Relaxed structures: CuCd2InS4

In CuCd2InS4, a fraction x of the Cd atoms was replaced by Zn. Every composition used one cell of 8 atoms with 2 of these sites, and the atoms and the lattice relaxed.

CuCd2InS4 (I-42m), relaxed in vdW-DF3-opt1 (Quantum ESPRESSO):
{"group": "I-42m", "cell": {"a": 5.647, "c": 11.468}, "sites": [["Cd", "4d", 0, 0.5, 0.25], ["Cu", "2a", 0, 0, 0], ["In", "2b", 0, 0, 0.5], ["S", "8i", 0.235, 0.235, 0.885]]}

CuZnCdInS4 (I-4), relaxed in vdW-DF3-opt1 (Quantum ESPRESSO):
{"group": "I-4", "cell": {"a": 5.565, "c": 11.065}, "sites": [["Cd", "2c", 0, 0.5, 0.25], ["Cu", "2a", 0, 0, 0], ["In", "2b", 0, 0, 0.5], ["S", "8g", 0.2194, 0.2501, 0.8782], ["Zn", "2d", 0, 0.5, 0.75]]}

CuZnCdInS4 (I-4), relaxed in r2SCAN (GPAW):
{"group": "I-4", "cell": {"a": 5.593, "c": 11.108}, "sites": [["Cd", "2c", 0, 0.5, 0.25], ["Cu", "2a", 0, 0, 0], ["In", "2b", 0, 0, 0.5], ["S", "8g", 0.222, 0.2531, 0.8776], ["Zn", "2d", 0, 0.5, 0.75]]}

CuZnCdInS4 (I-4), relaxed in HSE06 (VASP):
{"group": "I-4", "cell": {"a": 5.605, "c": 11.17}, "sites": [["Cd", "2c", 0, 0.5, 0.25], ["Cu", "2a", 0, 0, 0], ["In", "2b", 0, 0, 0.5], ["S", "8g", 0.2258, 0.2545, 0.8778], ["Zn", "2d", 0, 0.5, 0.75]]}

CuZn2InS4 (I-42m), relaxed in PBEsol (GPAW):
{"group": "I-42m", "cell": {"a": 5.422, "c": 10.884}, "sites": [["Cu", "2a", 0, 0, 0], ["In", "2b", 0, 0, 0.5], ["S", "8i", 0.235, 0.235, 0.8714], ["Zn", "4d", 0, 0.5, 0.25]]}

CuZn2InS4 (I-42m), relaxed in vdW-DF3-opt1 (Quantum ESPRESSO):
{"group": "I-42m", "cell": {"a": 5.431, "c": 10.901}, "sites": [["Cu", "2a", 0, 0, 0], ["In", "2b", 0, 0, 0.5], ["S", "8i", 0.2344, 0.2344, 0.8714], ["Zn", "4d", 0, 0.5, 0.25]]}
